Relaxed point defects in CdSiCu2Te4 (I-42m)

Each is one defect in a periodic cell, named by the atoms that it adds and removes. Nearby atoms may have rearranged, and its site needn't be the most stable one. Unless it was free, the lattice is the bulk crystal's, which may come from another functional.

One interstitial H atom (Cd6Cu12HSi6Te24, charge +1), relaxed in r2SCAN+rVV10:
49
Lattice="3.0583 -9.175 -5.8924 3.0583 9.175 -5.8924 9.175 -3.0583 5.8924" pbc="T T T"
Cu 6.113 -3.065 -8.846
Cu 9.206 -0.036 -8.758
Cu 5.794 3.285 -8.5
Te 4.707 -4.723 -7.507
Te 7.51 -1.426 -7.469
Te 4.662 1.324 -7.452
Si 6.218 -6.058 -5.983
Cd 9.202 -3.057 -5.891
Cd 3.101 -3.024 -5.922
Si 6.145 -0.006 -5.865
Si 12.227 -0.019 -5.884
Cd 9.21 3.046 -5.851
Si 6.11 6.129 -5.861
Te 4.873 -7.723 -4.517
Te 7.531 -4.704 -4.287
Te 13.623 -4.736 -4.286
Te 4.717 -1.405 -4.294
Te 10.827 -1.403 -4.289
Te 7.538 1.418 -4.289
Te 4.709 4.707 -4.297
H 3.919 -6.481 -3.691
Cu 9.169 -6.129 -2.961
Cu 6.113 -3.06 -2.953
Cu 12.197 -3.094 -2.971
Cu 3.049 -0.007 -2.963
Cu 6.131 3.065 -2.955
Cu 9.166 6.112 -2.952
Cu 9.17 -0.003 -2.948
Cu 12.231 3.057 -2.944
Te 10.559 -10.562 -1.617
Te 7.783 -7.764 -1.571
Te 10.563 -4.485 -1.593
Te 1.669 -1.669 -1.601
Te 7.78 -1.674 -1.599
Te 4.491 1.63 -1.628
Te 10.581 1.645 -1.597
Te 7.776 4.457 -1.59
Te 4.498 -4.446 -1.533
Cd 12.092 6.011 -0.115
Si 9.183 -3.067 0.001
Cd 6.147 -0.012 -0.013
Cd 12.227 0.006 0.006
Si 9.174 3.039 -0.009
Te 10.578 -7.718 1.54
Te 7.776 -4.453 1.603
Te 10.584 -1.651 1.592
Te 4.476 -1.633 1.598
Te 7.765 1.647 1.586
Cu 9.172 -0.005 2.93

One interstitial H atom (Cd6Cu12HSi6Te24, charge -1), relaxed in r2SCAN+rVV10:
49
Lattice="3.0583 -9.175 -5.8924 3.0583 9.175 -5.8924 9.175 -3.0583 5.8924" pbc="T T T"
Cu 6.062 -3.055 -8.742
Te 7.541 -1.389 -7.493
Te 4.748 1.442 -7.472
Te 4.686 -4.757 -7.442
H 4.753 4.696 -7.067
Si 5.658 5.614 -6.271
Si 6.15 -6.152 -5.895
Cd 3.065 -3.06 -5.862
Cd 9.213 -3.056 -5.929
Si 6.151 0.017 -5.899
Cd 3.094 3.071 -5.804
Te 4.76 -7.6 -4.346
Te 7.559 -4.705 -4.326
Te 13.656 -4.709 -4.278
Te 4.745 -1.394 -4.313
Te 10.853 -1.403 -4.312
Te 7.552 1.432 -4.296
Te 4.664 4.665 -4.114
Cu 6.211 -9.288 -3.049
Cu 3.149 -6.153 -3.026
Cu 9.177 -6.13 -2.952
Cu 6.199 -3.015 -2.961
Cu 3.116 0.042 -2.97
Cu 9.236 0.048 -2.953
Cu 12.26 -3.042 -2.92
Cu 6.166 3.036 -2.87
Te 4.574 -4.514 -1.691
Te 1.638 -1.588 -1.678
Te 10.567 -10.616 -1.618
Te 7.785 -7.828 -1.629
Te 10.598 -4.481 -1.596
Te 7.822 -1.606 -1.591
Te 10.644 1.68 -1.571
Te 7.841 4.472 -1.597
Te 4.531 1.61 -1.54
Cd 6.145 -6.162 -0.059
Si 9.212 -9.183 -0.02
Si 9.182 -3.071 -0.024
Si 9.2 3.047 0.007
Cd 6.053 -0.148 0.14
Te 4.312 -1.84 1.415
Te 7.723 -4.452 1.521
Te 10.592 -7.778 1.607
Te 10.576 -1.672 1.588
Te 7.768 1.635 1.574
Cu 6.049 -2.994 2.827
Cu 9.168 -6.047 2.875
Cu 9.165 -0.018 2.939
Cd 9.174 -3.081 5.861

One interstitial H atom (Cd6Cu12HSi6Te24, atomic moments summing to 0.6 μB), relaxed in r2SCAN+rVV10:
49
Lattice="3.0583 -9.175 -5.8924 3.0583 9.175 -5.8924 9.175 -3.0583 5.8924" pbc="T T T"
Cu 6.102 -3.061 -8.856
Cu 9.239 -0.079 -8.705
Cu 5.888 3.219 -8.624
Te 4.672 -4.681 -7.513
Te 7.503 -1.441 -7.459
Te 4.686 1.349 -7.47
Si 6.169 -6.063 -5.937
Cd 9.201 -3.061 -5.884
Cd 3.092 -3.023 -5.894
Si 6.136 -0.005 -5.871
Si 12.218 0.009 -5.881
Cd 3.078 3.066 -5.881
Si 6.114 6.137 -5.863
Te 4.955 -7.9 -4.584
Te 7.562 -4.672 -4.27
Te 13.62 -4.718 -4.303
Te 4.721 -1.395 -4.282
Te 10.829 -1.402 -4.295
Te 7.541 1.42 -4.3
Te 4.714 4.71 -4.286
H 4.013 -6.512 -3.735
Cu 12.205 -3.082 -2.96
Cu 3.041 -0.008 -2.954
Cu 9.168 -0.004 -2.951
Cu 12.206 3.047 -2.953
Cu 9.176 -6.113 -2.946
Cu 6.117 -3.058 -2.939
Cu 6.127 3.057 -2.95
Cu 9.187 6.099 -2.934
Te 10.545 -10.539 -1.613
Te 7.769 -7.738 -1.565
Te 10.569 -4.466 -1.571
Te 4.457 -4.449 -1.568
Te 1.647 -1.684 -1.618
Te 7.763 -1.645 -1.577
Te 10.575 1.638 -1.585
Te 4.469 1.653 -1.63
Te 7.78 4.452 -1.59
Cd 12.093 6.039 -0.12
Cd 6.112 -6.094 0.015
Si 9.172 -3.047 0.007
Cd 6.084 0.006 0.002
Si 9.166 3.036 0.003
Te 10.565 -7.721 1.559
Te 7.769 -4.457 1.594
Te 4.496 -1.66 1.631
Te 10.583 -1.641 1.599
Te 7.742 1.646 1.585
Cu 9.171 0.006 2.927
